Relaxed structures from a DFT study of Cr at the coincidence interface of Cu(111) with O-terminated α-Al2O3(0001)

They can include metastable forms and reference structures, such as a clean host or a free molecule. Learned potentials proposed many of the starting structures, and made any amorphous part.

A slab (Al32CrCu89O60, net moment 2.9 μB), relaxed in r2SCAN with the first 33 atoms held:
182
Lattice="8.8491 2.1896 0 -6.3208 6.5688 0 0 0 36.83" pbc="T T F"
Al 1.896 1.819 15.084
Al 6.302 2.927 15.069
Al -1.266 5.081 15.069
Al 3.181 6.208 15.069
Al -0.605 2.545 15.293
Al 3.775 3.622 15.293
Al -3.803 5.859 15.293
Al 0.632 6.928 15.314
O 2.903 0.744 16.211
O 0.462 1.484 16.211
O 2.323 3.228 16.211
O 4.885 2.6 16.274
O -0.275 4.017 16.274
O 6.787 4.305 16.273
O -2.702 4.812 16.273
O 4.131 5.099 16.273
O 3.607 7.599 16.274
O 7.2 1.836 16.356
O 1.787 5.976 16.356
O -0.77 6.404 16.356
Cu 5.689 5.469 17.374
Cu 0.541 5.309 17.663
Cu 2.08 7.659 17.663
Cu -0.724 7.817 17.663
Cu 7.022 3.241 17.867
Cu 3.093 5.428 17.867
Cu -1.898 5.547 17.867
Cu 0.682 1.07 17.967
Cu 3.152 1.141 17.967
Cu -0.692 3.242 17.968
Cu 1.855 3.245 17.967
Cu 4.423 3.349 17.968
Cu -4.363 5.435 17.968
O -3.735 4.315 6.508
O 4.147 5.718 7.129
O -0.131 6.001 7.248
O -0.786 3.372 7.271
O 0.675 1.38 7.35
O 3.118 3.189 7.37
O 1.283 5.568 7.412
O -4.47 6.932 7.357
O 0.824 8.277 7.447
O -1.952 2.455 7.481
O 4.545 2.61 7.471
O -2.952 5.08 7.491
Al 6.328 3.037 8.137
Al -1.273 4.922 8.248
Al 2.825 6.116 8.237
Al 2.046 1.939 8.292
Al 0.49 7.043 8.685
Al -0.566 2.432 8.816
Al -3.875 5.891 8.849
Al 3.879 3.592 8.96
O 0.989 2.909 9.517
O -2.223 6.16 9.513
O 2.163 7.232 9.508
O 5.417 4.006 9.584
O 2.778 4.837 9.556
O 4.5 6.568 9.645
O 5.853 1.597 9.669
O 3.261 2.117 9.692
O 7.696 3.217 9.65
O -1.608 3.738 9.664
O 0.093 5.465 9.653
O 1.495 0.49 9.773
Al -3.138 3.328 10.532
Al 1.253 4.403 10.528
Al -1.889 7.625 10.579
Al 2.51 8.734 10.557
Al 6.322 2.91 10.944
Al -1.233 5.104 10.944
Al 3.187 6.213 10.945
Al 1.891 1.798 11.014
O -2.186 2.271 11.833
O 4.815 2.453 11.842
O 2.251 3.376 11.803
O -0.086 4.032 11.836
O -2.764 4.653 11.818
O 4.327 5.121 11.806
O 1.669 5.742 11.808
O 1.155 8.399 11.837
O 0.366 1.36 11.85
O -0.918 6.633 11.856
O -3.247 7.305 11.861
O 3.487 7.732 11.851
Al -0.64 2.555 12.737
Al 3.795 3.646 12.732
Al -3.796 5.828 12.739
Al 0.637 6.923 12.738
Al 8.843 2.192 13.208
Al 1.269 4.367 13.194
Al 5.692 5.463 13.182
Al -1.899 7.655 13.216
O 3.371 2.294 14.022
O 0.75 2.865 14.023
O -1.606 3.583 14.046
O -4.197 4.47 14.042
O 2.825 4.699 14.036
O -4.758 6.869 14.025
O -1.065 1.185 14.052
O 5.17 3.974 14.05
O 0.236 5.565 14.07
O -2.396 6.143 14.057
O 2.011 7.26 14.078
O -0.345 7.956 14.079
Cu 0.632 6.926 19.708
Cu -1.931 2.522 19.895
Cu 5.696 2.53 19.901
Cu 8.22 2.513 19.904
Cu -3.123 4.721 19.896
Cu -0.622 4.752 19.9
Cu 1.866 4.752 19.905
Cu 4.419 4.779 19.896
Cu -1.869 6.946 19.907
Cu 3.142 6.929 19.9
Cu 0.618 2.537 19.974
Cu 3.159 2.567 19.977
Cu -4.408 6.92 19.977
Cu 6.945 1.792 21.941
Cu -0.615 6.194 21.944
Cu 1.885 6.207 21.944
Cu -0.65 1.794 21.979
Cu 1.894 1.812 22.013
Cu 4.425 1.812 21.991
Cu -1.891 3.989 21.961
Cu 0.63 4.004 21.983
Cu 3.152 4.026 21.989
Cu 5.67 4.001 21.961
Cu -5.691 6.188 21.99
Cu -3.14 6.183 21.988
Cu 4.429 6.204 21.964
Cu 0.617 1.077 24.042
Cu 3.156 1.067 24.045
Cu -0.634 3.267 24.029
Cu 1.894 3.267 24.043
Cu 4.413 3.273 24.047
Cu 6.933 3.266 24.021
Cu -1.891 5.449 24.035
Cu -4.429 5.453 24.049
Cu 0.639 5.462 24.024
Cu 3.16 5.471 24.04
Cu 5.679 5.463 24.038
Cu -0.636 7.641 24.03
Cu 1.888 7.649 24.038
Cu 0.624 2.533 26.098
Cu 3.152 2.501 26.096
Cu 5.68 2.534 26.093
Cu 8.179 2.55 26.09
Cu -1.895 2.561 26.076
Cu -3.182 4.731 26.131
Cu -0.608 4.736 26.088
Cu 1.912 4.701 26.084
Cu 4.43 4.737 26.132
Cu -4.466 6.905 26.089
Cu -1.904 6.91 26.097
Cu 0.625 6.909 26.094
Cu 3.153 6.897 26.136
Cu 3.213 3.89 28.128
Cu 5.801 3.996 28.123
Cu -1.851 4.091 28.123
Cu 1.828 6.069 28.129
Cu -5.819 6.179 28.131
Cu -3.237 6.283 28.13
Cu 6.945 1.739 28.169
Cu 1.835 1.771 28.172
Cu 4.465 1.832 28.171
Cu -0.645 1.859 28.169
Cu 0.673 3.961 28.171
Cu -0.696 6.202 28.171
Cr 4.414 6.181 28.559
Cu 3.155 1.779 30.211
Cu 0.622 2.53 30.211
Cu 7.562 2.899 30.209
Cu -2.062 3.069 30.237
Cu 4.81 3.643 30.234
Cu 2.439 4.584 30.242
Cu 0.01 5.096 30.212
Cu -2.432 5.591 30.236
Cu -4.819 6.493 30.241
Cu 2.03 7.103 30.238
Cu -0.641 7.636 30.207
Cu 4.42 6.175 30.945

A slab (Al32Cu90O60), relaxed in r2SCAN with the first 33 atoms held:
182
Lattice="8.8491 2.1896 0 -6.3208 6.5688 0 0 0 36.83" pbc="T T F"
Al 1.896 1.819 15.084
Al 6.302 2.927 15.069
Al -1.266 5.081 15.069
Al 3.181 6.208 15.069
Al -0.605 2.545 15.293
Al 3.775 3.622 15.293
Al -3.803 5.859 15.293
Al 0.632 6.928 15.314
O 2.903 0.744 16.211
O 0.462 1.484 16.211
O 2.323 3.228 16.211
O 4.885 2.6 16.274
O -0.275 4.017 16.274
O 6.787 4.305 16.273
O -2.702 4.812 16.273
O 4.131 5.099 16.273
O 3.607 7.599 16.274
O 7.2 1.836 16.356
O 1.787 5.976 16.356
O -0.77 6.404 16.356
Cu 5.689 5.469 17.374
Cu 0.541 5.309 17.663
Cu 2.08 7.659 17.663
Cu -0.724 7.817 17.663
Cu 7.022 3.241 17.867
Cu 3.093 5.428 17.867
Cu -1.898 5.547 17.867
Cu 0.682 1.07 17.967
Cu 3.152 1.141 17.967
Cu -0.692 3.242 17.968
Cu 1.855 3.245 17.967
Cu 4.423 3.349 17.968
Cu -4.363 5.435 17.968
O -3.718 4.334 6.498
O 4.138 5.764 7.091
O -0.111 5.978 7.245
O 0.677 1.385 7.349
O -0.789 3.369 7.272
O 3.118 3.211 7.376
O 1.3 5.551 7.428
O -4.463 6.942 7.357
O 0.825 8.274 7.449
O -1.96 2.46 7.488
O 4.543 2.614 7.468
O -2.943 5.09 7.489
Al 6.335 3.03 8.122
Al 2.841 6.123 8.248
Al 2.048 1.954 8.283
Al -1.262 4.922 8.252
Al 0.494 7.05 8.675
Al -0.567 2.43 8.819
Al -3.872 5.899 8.849
Al 3.883 3.585 8.969
O 0.989 2.91 9.516
O -2.222 6.159 9.515
O 2.163 7.228 9.52
O 5.421 4.006 9.583
O 2.784 4.835 9.562
O 4.498 6.565 9.631
O 5.855 1.594 9.674
O 3.26 2.112 9.69
O 7.699 3.22 9.66
O -1.606 3.739 9.665
O 0.093 5.467 9.655
O 1.493 0.487 9.776
Al -3.138 3.328 10.529
Al 1.254 4.404 10.527
Al -1.887 7.624 10.58
Al 2.509 8.733 10.559
Al 6.323 2.909 10.941
Al -1.232 5.105 10.945
Al 3.184 6.213 10.945
Al 1.89 1.796 11.012
O -2.187 2.271 11.835
O 4.815 2.453 11.843
O 2.251 3.375 11.804
O -0.086 4.031 11.837
O -2.766 4.653 11.816
O 4.327 5.122 11.806
O 1.668 5.74 11.813
O 1.156 8.4 11.842
O 0.368 1.359 11.855
O -0.919 6.632 11.86
O -3.247 7.306 11.862
O 3.488 7.73 11.853
Al -0.641 2.555 12.737
Al 3.795 3.647 12.731
Al -3.795 5.828 12.739
Al 0.637 6.923 12.738
Al 8.843 2.192 13.208
Al 1.269 4.367 13.193
Al 5.692 5.463 13.181
Al -1.899 7.656 13.216
O 3.371 2.294 14.024
O 0.75 2.866 14.025
O -1.606 3.583 14.047
O -4.197 4.47 14.043
O 2.824 4.699 14.038
O -4.758 6.869 14.027
O -1.065 1.185 14.055
O 5.17 3.974 14.052
O 0.236 5.565 14.072
O -2.396 6.144 14.059
O 2.011 7.26 14.08
O -0.345 7.955 14.081
Cu 0.632 6.928 19.707
Cu -1.929 2.523 19.895
Cu 5.695 2.53 19.9
Cu 8.22 2.515 19.905
Cu -3.12 4.723 19.895
Cu -0.619 4.754 19.9
Cu 1.866 4.752 19.903
Cu 4.42 4.78 19.893
Cu -1.868 6.947 19.907
Cu 3.142 6.931 19.897
Cu 0.619 2.537 19.977
Cu 3.158 2.565 19.977
Cu -4.406 6.92 19.978
Cu 6.941 1.796 21.94
Cu -0.613 6.198 21.946
Cu 1.883 6.209 21.936
Cu -0.649 1.795 21.986
Cu 1.896 1.809 22.021
Cu 4.423 1.812 21.994
Cu -1.885 3.993 21.959
Cu 0.633 4.005 21.987
Cu 3.152 4.024 21.982
Cu 5.671 4.002 21.957
Cu -5.691 6.189 21.986
Cu -3.136 6.186 21.991
Cu 4.431 6.206 21.955
Cu -0.629 3.265 24.038
Cu 1.895 3.265 24.047
Cu 4.412 3.277 24.04
Cu 6.931 3.268 24.028
Cu -4.424 5.46 24.037
Cu -1.879 5.458 24.037
Cu 0.636 5.464 24.029
Cu 3.154 5.474 24.015
Cu 5.69 5.467 24.021
Cu -0.642 7.651 24.041
Cu 1.877 7.653 24.022
Cu 0.62 1.071 24.052
Cu 3.158 1.07 24.064
Cu -1.893 2.549 26.091
Cu 0.631 2.512 26.106
Cu 3.163 2.523 26.113
Cu 8.178 2.537 26.094
Cu 5.67 2.556 26.112
Cu -3.149 4.745 26.093
Cu -0.611 4.713 26.109
Cu 1.905 4.703 26.079
Cu 4.433 4.754 26.074
Cu -4.448 6.901 26.121
Cu -1.9 6.912 26.129
Cu 0.606 6.912 26.094
Cu 3.129 6.924 26.072
Cu 3.269 4.009 28.12
Cu 1.843 6.1 28.099
Cu 4.377 6.289 28.103
Cu -0.655 1.795 28.179
Cu 1.926 1.793 28.175
Cu 4.462 1.799 28.19
Cu 6.891 1.761 28.163
Cu 0.696 3.903 28.168
Cu -1.901 4.022 28.162
Cu 5.719 4.08 28.167
Cu -0.662 6.107 28.185
Cu -5.815 6.183 28.158
Cu -3.212 6.228 28.19
Cu 3.239 1.314 30.23
Cu 0.707 2.209 30.222
Cu 7.879 2.497 30.22
Cu -1.8 2.74 30.218
Cu 5.042 3.123 30.238
Cu -2.295 5.341 30.23
Cu -4.737 5.978 30.245
Cu -0.463 7.331 30.235
Cu 2.5 3.959 30.319
Cu 0.139 4.847 30.26
Cu 4.57 5.572 30.312
Cu 2.136 6.589 30.357

A slab (Al32CrCu90O60, net moment 0.6 μB), relaxed in r2SCAN with the first 33 atoms held:
183
Lattice="8.8491 2.1896 0 -6.3208 6.5688 0 0 0 36.83" pbc="T T F"
Al 1.896 1.819 15.084
Al 6.302 2.927 15.069
Al -1.266 5.081 15.069
Al 3.181 6.208 15.069
Al -0.605 2.545 15.293
Al 3.775 3.622 15.293
Al -3.803 5.859 15.293
Al 0.632 6.928 15.314
O 2.903 0.744 16.211
O 0.462 1.484 16.211
O 2.323 3.228 16.211
O 4.885 2.6 16.274
O -0.275 4.017 16.274
O 6.787 4.305 16.273
O -2.702 4.812 16.273
O 4.131 5.099 16.273
O 3.607 7.599 16.274
O 7.2 1.836 16.356
O 1.787 5.976 16.356
O -0.77 6.404 16.356
Cu 5.689 5.469 17.374
Cu 0.541 5.309 17.663
Cu 2.08 7.659 17.663
Cu -0.724 7.817 17.663
Cu 7.022 3.241 17.867
Cu 3.093 5.428 17.867
Cu -1.898 5.547 17.867
Cu 0.682 1.07 17.967
Cu 3.152 1.141 17.967
Cu -0.692 3.242 17.968
Cu 1.855 3.245 17.967
Cu 4.423 3.349 17.968
Cu -4.363 5.435 17.968
O 0.692 5.603 4.855
O 1.842 3.637 6.13
Cr 0.895 4.969 6.256
O 4.049 6.324 6.842
O -3.426 4.095 6.877
O -0.51 4.362 6.91
O 0.486 1.353 7.159
O 1.863 0.696 7.365
O 6.745 3.437 7.399
O -2.951 5.373 7.371
O 1.637 6.057 7.405
O -0.686 7.069 7.481
Al 5.498 2.296 7.631
Al 1.951 2.472 7.563
O 3.797 2.921 7.603
Al -1.338 5.273 8.249
Al -0.897 2.089 8.433
Al 3.137 6.222 8.383
Al -3.879 6.138 8.836
Al 0.569 7.009 8.792
O 0.997 3.041 9.02
Al 3.8 3.537 9.256
O -1.686 3.73 9.291
O 4.505 6.637 9.515
O 2.166 7.307 9.518
O 5.859 1.661 9.605
O 2.755 4.894 9.577
O 0.067 5.484 9.551
O -2.253 6.194 9.619
O 5.324 4.04 9.722
O -1.065 1.14 9.847
O 1.446 0.461 9.88
O 3.241 2.078 9.877
Al -3.102 3.373 10.428
Al 1.183 4.281 10.359
Al 8.817 2.207 10.642
Al -1.849 7.668 10.648
Al 6.345 2.992 10.878
Al -1.251 5.136 10.912
Al 3.142 6.204 11.02
Al 1.932 1.712 11.05
O -0.12 3.986 11.689
O -2.772 4.662 11.748
O -2.189 2.32 11.845
O 2.215 3.371 11.763
O 4.306 5.149 11.831
O 1.609 5.727 11.787
O -0.89 6.627 11.843
O 7.46 1.847 11.869
O 4.862 2.454 11.889
O -3.215 7.285 11.949
O 3.476 7.706 11.9
O 0.418 1.353 11.951
Al -0.642 2.559 12.721
Al 3.79 3.644 12.72
Al 0.639 6.934 12.743
Al -3.792 5.807 12.753
Al 1.269 4.377 13.14
Al -0.007 0.012 13.241
Al 5.691 5.445 13.156
Al -1.899 7.658 13.246
O 3.363 2.301 14.032
O 0.744 2.891 14.017
O -1.605 3.594 14.033
O -4.182 4.462 14.048
O 2.815 4.7 14.027
O -1.07 1.19 14.075
O 5.166 3.975 14.062
O 0.232 5.56 14.055
O -2.387 6.135 14.071
O -4.757 6.858 14.059
O 2.009 7.259 14.094
O -0.347 7.949 14.103
Cu 0.632 6.928 19.71
Cu -1.93 2.524 19.894
Cu 5.695 2.53 19.9
Cu 8.218 2.516 19.906
Cu -3.122 4.723 19.894
Cu -0.619 4.754 19.9
Cu 1.867 4.754 19.906
Cu 4.419 4.78 19.894
Cu -1.867 6.946 19.906
Cu 3.141 6.932 19.9
Cu 0.618 2.539 19.978
Cu 3.158 2.566 19.978
Cu -4.408 6.923 19.978
Cu 6.942 1.796 21.945
Cu -0.612 6.195 21.947
Cu 1.884 6.212 21.946
Cu -0.651 1.799 21.985
Cu 1.895 1.815 22.021
Cu 4.425 1.809 21.991
Cu -1.887 3.992 21.956
Cu 0.634 4.01 21.99
Cu 3.153 4.027 21.986
Cu 5.672 4.001 21.956
Cu -5.696 6.194 21.988
Cu -3.139 6.187 21.985
Cu 4.429 6.208 21.955
Cu -0.631 3.275 24.034
Cu 4.417 3.265 24.034
Cu 6.934 3.268 24.029
Cu -4.435 5.466 24.031
Cu -1.889 5.454 24.028
Cu 0.641 5.469 24.042
Cu 3.156 5.476 24.027
Cu 5.683 5.463 24.015
Cu -0.638 7.638 24.043
Cu 1.879 7.66 24.041
Cu 0.616 1.087 24.052
Cu 3.156 1.071 24.053
Cu 1.9 3.278 24.053
Cu 3.16 2.514 26.105
Cu 5.688 2.523 26.102
Cu -1.889 2.561 26.074
Cu 0.637 2.555 26.106
Cu 8.197 2.561 26.115
Cu -3.19 4.733 26.07
Cu -0.624 4.745 26.1
Cu 1.914 4.722 26.113
Cu 4.427 4.705 26.07
Cu -4.46 6.919 26.102
Cu -1.918 6.9 26.116
Cu 0.624 6.918 26.127
Cu 3.131 6.919 26.094
Cu 5.788 4.006 28.109
Cu -1.953 4.096 28.107
Cu 4.363 6.1 28.096
Cu 1.878 1.798 28.183
Cu 4.456 1.792 28.171
Cu 6.992 1.808 28.19
Cu -0.604 1.898 28.173
Cu 3.22 3.904 28.166
Cu 0.623 4.029 28.169
Cu -5.748 6.149 28.166
Cu 1.864 6.116 28.187
Cu -3.284 6.181 28.162
Cu -0.683 6.23 28.191
Cu 3.256 2.227 30.222
Cu 0.75 2.75 30.223
Cu 7.587 3.136 30.246
Cu 0.256 5.36 30.233
Cu -2.189 6.001 30.246
Cu -4.745 6.887 30.222
Cu 2.084 7.345 30.234
Cu -0.542 7.903 30.231
Cu -1.711 3.404 30.32
Cu 5.059 3.979 30.323
Cu -4.149 4.414 30.346
Cu 2.697 4.869 30.256

A slab (Al32Cu90O60), relaxed in r2SCAN with the first 33 atoms held:
182
Lattice="8.8491 2.1896 0 -6.3208 6.5688 0 0 0 36.83" pbc="T T F"
Al 1.896 1.819 15.084
Al 6.302 2.927 15.069
Al -1.266 5.081 15.069
Al 3.181 6.208 15.069
Al -0.605 2.545 15.293
Al 3.775 3.622 15.293
Al -3.803 5.859 15.293
Al 0.632 6.928 15.314
O 2.903 0.744 16.211
O 0.462 1.484 16.211
O 2.323 3.228 16.211
O 4.885 2.6 16.274
O -0.275 4.017 16.274
O 6.787 4.305 16.273
O -2.702 4.812 16.273
O 4.131 5.099 16.273
O 3.607 7.599 16.274
O 7.2 1.836 16.356
O 1.787 5.976 16.356
O -0.77 6.404 16.356
Cu 5.689 5.469 17.374
Cu 0.541 5.309 17.663
Cu 2.08 7.659 17.663
Cu -0.724 7.817 17.663
Cu 7.022 3.241 17.867
Cu 3.093 5.428 17.867
Cu -1.898 5.547 17.867
Cu 0.682 1.07 17.967
Cu 3.152 1.141 17.967
Cu -0.692 3.242 17.968
Cu 1.855 3.245 17.967
Cu 4.423 3.349 17.968
Cu -4.363 5.435 17.968
O -0.212 2.877 6.124
O 1.009 2.718 6.178
O 0.977 0.993 7.201
O -4.434 6.53 7.168
O 6.25 3.003 7.274
O 5.598 5.487 7.29
O -2.977 4.747 7.444
O 4.21 5.133 7.435
O -0.883 6.578 7.448
O 1.734 6.553 7.394
Al 5.129 1.728 7.45
O 3.472 2.435 7.519
O -0.741 3.261 7.511
Al -1.244 4.972 8.263
Al -1.925 2.001 8.415
Al 3.034 6.18 8.402
Al 1.948 1.889 8.498
Al 0.613 6.907 8.701
Al 3.892 3.64 8.847
Al -3.774 5.796 8.844
O 5.812 1.516 9.506
O 0.097 5.362 9.532
O 1.015 2.833 9.623
O -1.774 3.714 9.557
O 5.402 4.027 9.621
O 2.734 4.801 9.551
O -2.257 6.116 9.634
O 4.443 6.549 9.624
O 1.564 0.457 9.655
O 7.728 3.232 9.65
O 2.144 7.225 9.731
O 3.311 2.197 9.83
Al 0.001 0.048 10.532
Al 1.233 4.324 10.501
Al -3.188 3.315 10.598
Al -1.874 7.629 10.595
Al 6.352 2.897 10.839
Al -1.27 5.063 10.911
Al 1.91 1.852 11.032
Al 3.108 6.239 11.018
O -0.118 4.021 11.815
O 6.642 4.453 11.847
O -2.781 4.643 11.84
O 4.291 5.143 11.835
O 1.619 5.716 11.839
O -0.909 6.607 11.832
O 0.399 1.348 11.866
O 4.867 2.439 11.85
O 2.243 3.391 11.885
O -5.341 5.564 11.871
O -3.25 7.314 11.888
O 1.149 8.415 11.851
Al -0.647 2.544 12.71
Al 3.812 3.634 12.726
Al 0.624 6.934 12.729
Al -3.793 5.839 12.75
Al 8.841 2.192 13.194
Al 1.269 4.37 13.194
Al 5.695 5.462 13.199
Al -1.896 7.655 13.207
O 3.383 2.29 14.041
O 0.744 2.869 14.037
O -1.063 1.183 14.066
O -1.607 3.582 14.062
O 5.17 3.975 14.067
O -4.192 4.471 14.065
O 2.823 4.701 14.067
O 0.231 5.563 14.088
O -2.392 6.147 14.069
O -4.763 6.868 14.05
O 2.011 7.262 14.088
O -0.35 7.95 14.095
Cu 0.633 6.927 19.71
Cu -1.93 2.523 19.893
Cu 5.696 2.529 19.9
Cu 8.218 2.515 19.906
Cu -3.122 4.722 19.893
Cu -0.618 4.753 19.9
Cu 1.867 4.754 19.906
Cu 4.419 4.78 19.893
Cu -1.867 6.946 19.906
Cu 3.141 6.932 19.9
Cu 0.618 2.538 19.978
Cu 3.158 2.566 19.978
Cu -4.408 6.922 19.978
Cu 6.942 1.795 21.945
Cu -0.612 6.194 21.947
Cu 1.884 6.211 21.946
Cu -0.651 1.798 21.985
Cu 1.895 1.814 22.021
Cu 4.425 1.808 21.99
Cu -1.887 3.991 21.955
Cu 0.634 4.008 21.99
Cu 3.154 4.026 21.985
Cu 5.672 4 21.955
Cu -5.696 6.193 21.989
Cu -3.139 6.186 21.985
Cu 4.429 6.207 21.955
Cu -0.631 3.273 24.033
Cu 4.417 3.264 24.033
Cu 6.934 3.266 24.028
Cu -4.435 5.465 24.032
Cu -1.89 5.452 24.028
Cu 0.641 5.466 24.042
Cu 3.157 5.474 24.027
Cu 5.683 5.461 24.014
Cu -0.638 7.636 24.043
Cu 1.879 7.659 24.041
Cu 0.616 1.086 24.052
Cu 3.156 1.069 24.053
Cu 1.9 3.276 24.053
Cu 3.161 2.512 26.105
Cu 5.688 2.518 26.099
Cu -1.889 2.557 26.073
Cu 0.638 2.555 26.105
Cu 8.198 2.559 26.115
Cu -3.192 4.729 26.071
Cu -0.626 4.742 26.099
Cu 1.913 4.721 26.115
Cu 4.427 4.702 26.07
Cu -4.458 6.918 26.103
Cu -1.919 6.896 26.116
Cu 0.624 6.915 26.127
Cu 3.132 6.917 26.096
Cu 5.786 3.996 28.106
Cu -1.958 4.088 28.105
Cu 4.361 6.091 28.1
Cu 1.881 1.799 28.183
Cu 4.454 1.785 28.169
Cu 6.997 1.809 28.19
Cu -0.6 1.898 28.169
Cu 3.216 3.902 28.167
Cu 0.619 4.033 28.169
Cu -5.742 6.15 28.167
Cu 1.863 6.12 28.188
Cu -3.284 6.173 28.165
Cu -0.683 6.228 28.19
Cu 3.27 2.255 30.221
Cu 0.762 2.767 30.223
Cu 7.589 3.162 30.247
Cu 0.27 5.381 30.233
Cu -2.177 6.04 30.248
Cu -4.738 6.91 30.221
Cu 2.086 7.367 30.232
Cu -0.534 7.933 30.231
Cu -1.686 3.442 30.328
Cu 5.077 4.019 30.326
Cu -4.128 4.449 30.336
Cu 2.719 4.9 30.251

A slab (Al32CrCu90O60, net moment 0.4 μB), relaxed in r2SCAN with the first 33 atoms held:
183
Lattice="8.8491 2.1896 0 -6.3208 6.5688 0 0 0 36.83" pbc="T T F"
Al 1.896 1.819 15.084
Al 6.302 2.927 15.069
Al -1.266 5.081 15.069
Al 3.181 6.208 15.069
Al -0.605 2.545 15.293
Al 3.775 3.622 15.293
Al -3.803 5.859 15.293
Al 0.632 6.928 15.314
O 2.903 0.744 16.211
O 0.462 1.484 16.211
O 2.323 3.228 16.211
O 4.885 2.6 16.274
O -0.275 4.017 16.274
O 6.787 4.305 16.273
O -2.702 4.812 16.273
O 4.131 5.099 16.273
O 3.607 7.599 16.274
O 7.2 1.836 16.356
O 1.787 5.976 16.356
O -0.77 6.404 16.356
Cu 5.689 5.469 17.374
Cu 0.541 5.309 17.663
Cu 2.08 7.659 17.663
Cu -0.724 7.817 17.663
Cu 7.022 3.241 17.867
Cu 3.093 5.428 17.867
Cu -1.898 5.547 17.867
Cu 0.682 1.07 17.967
Cu 3.152 1.141 17.967
Cu -0.692 3.242 17.968
Cu 1.855 3.245 17.967
Cu 4.423 3.349 17.968
Cu -4.363 5.435 17.968
Cr 1.263 4.394 6.514
O 4.062 6.302 6.874
O -3.431 3.838 6.954
O -0.284 4.269 6.972
O 2.126 3.127 7.094
O 0.751 0.876 7.244
Al 6.31 3.092 7.162
O 1.726 5.824 7.225
O 0.881 8.184 7.216
O -1.442 2.167 7.304
O 4.641 3.304 7.258
O -4.153 6.943 7.311
O -2.808 5.003 7.457
O -0.832 6.749 7.52
Al -1.198 5.2 8.299
Al 1.814 1.823 8.356
Al 3.089 6.137 8.378
Al 0.484 7.181 8.679
Al -3.785 5.888 8.812
Al -0.861 2.405 8.89
Al 4.072 3.484 8.859
O 3.227 2.1 9.543
O 0.818 2.852 9.465
O 2.819 4.722 9.452
O 2.168 7.21 9.511
O -1.663 3.813 9.588
O 0.154 5.473 9.558
O -2.244 6.148 9.641
O 4.491 6.546 9.566
O 1.498 0.456 9.729
O 5.849 1.589 9.744
O 5.408 4.04 9.744
O 7.741 3.185 9.78
Al 1.263 4.356 10.441
Al -3.145 3.331 10.575
Al -1.898 7.659 10.589
Al 2.516 8.711 10.588
Al 6.326 2.922 10.895
Al -1.235 5.125 10.95
Al 1.878 1.775 11.008
Al 3.166 6.195 10.983
O 2.253 3.365 11.746
O -0.089 4.021 11.791
O -2.768 4.657 11.82
O 4.31 5.151 11.846
O 1.648 5.719 11.779
O 3.507 7.717 11.838
O 0.399 1.342 11.887
O -2.181 2.287 11.872
O 4.806 2.45 11.861
O -0.92 6.626 11.878
O -3.255 7.315 11.852
O 1.164 8.395 11.883
Al -0.634 2.55 12.732
Al 3.79 3.645 12.722
Al -3.79 5.833 12.745
Al 0.634 6.922 12.737
Al 4.429 1.097 13.216
Al 8.832 2.191 13.22
Al 1.262 4.367 13.165
Al 5.699 5.458 13.2
O 3.363 2.295 14.022
O 0.752 2.872 14.015
O 2.815 4.695 14.026
O -4.761 6.863 14.031
O -1.062 1.188 14.07
O -1.599 3.59 14.055
O 5.165 3.973 14.062
O -4.192 4.471 14.053
O 0.238 5.561 14.065
O -2.397 6.15 14.058
O 2.015 7.25 14.082
O -0.345 7.954 14.095
Cu 0.632 6.928 19.71
Cu -1.931 2.523 19.893
Cu 5.695 2.529 19.9
Cu 8.218 2.515 19.905
Cu -3.122 4.723 19.894
Cu -0.619 4.753 19.9
Cu 1.867 4.754 19.906
Cu 4.419 4.78 19.894
Cu -1.868 6.946 19.906
Cu 3.141 6.932 19.9
Cu 0.618 2.538 19.978
Cu 3.158 2.566 19.978
Cu -4.408 6.922 19.978
Cu 6.942 1.795 21.945
Cu -0.613 6.194 21.947
Cu 1.884 6.211 21.946
Cu -0.651 1.798 21.985
Cu 1.894 1.814 22.02
Cu 4.425 1.808 21.99
Cu -1.888 3.991 21.955
Cu 0.634 4.009 21.99
Cu 3.153 4.026 21.986
Cu 5.672 4 21.955
Cu -5.696 6.194 21.989
Cu -3.14 6.186 21.985
Cu 4.428 6.207 21.955
Cu -0.631 3.274 24.033
Cu 4.417 3.264 24.033
Cu 6.934 3.266 24.029
Cu -4.436 5.466 24.032
Cu -1.89 5.453 24.028
Cu 0.64 5.467 24.042
Cu 3.156 5.475 24.028
Cu 5.683 5.461 24.015
Cu -0.639 7.636 24.042
Cu 1.879 7.659 24.042
Cu 0.615 1.087 24.052
Cu 3.155 1.07 24.053
Cu 1.9 3.277 24.053
Cu 3.16 2.514 26.105
Cu 5.687 2.518 26.1
Cu -1.89 2.557 26.073
Cu 0.637 2.556 26.105
Cu 8.198 2.559 26.116
Cu -3.192 4.73 26.071
Cu -0.627 4.744 26.099
Cu 1.913 4.722 26.115
Cu 4.427 4.703 26.071
Cu -4.459 6.919 26.103
Cu -1.92 6.897 26.115
Cu 0.624 6.916 26.127
Cu 3.132 6.918 26.097
Cu 5.787 3.994 28.107
Cu -1.956 4.088 28.103
Cu 4.363 6.09 28.101
Cu 1.879 1.803 28.183
Cu 4.449 1.786 28.169
Cu 6.995 1.81 28.19
Cu -0.599 1.899 28.169
Cu 3.215 3.905 28.169
Cu 0.619 4.037 28.169
Cu -5.742 6.149 28.168
Cu 1.862 6.123 28.188
Cu -3.286 6.173 28.164
Cu -0.687 6.231 28.19
Cu 3.262 2.266 30.221
Cu 0.751 2.776 30.223
Cu 7.571 3.177 30.246
Cu 0.258 5.387 30.235
Cu -4.749 6.924 30.221
Cu 2.071 7.379 30.232
Cu -0.543 7.944 30.231
Cu -1.7 3.459 30.333
Cu 5.063 4.04 30.322
Cu -4.146 4.467 30.335
Cu 2.704 4.908 30.25
Cu -2.188 6.055 30.251
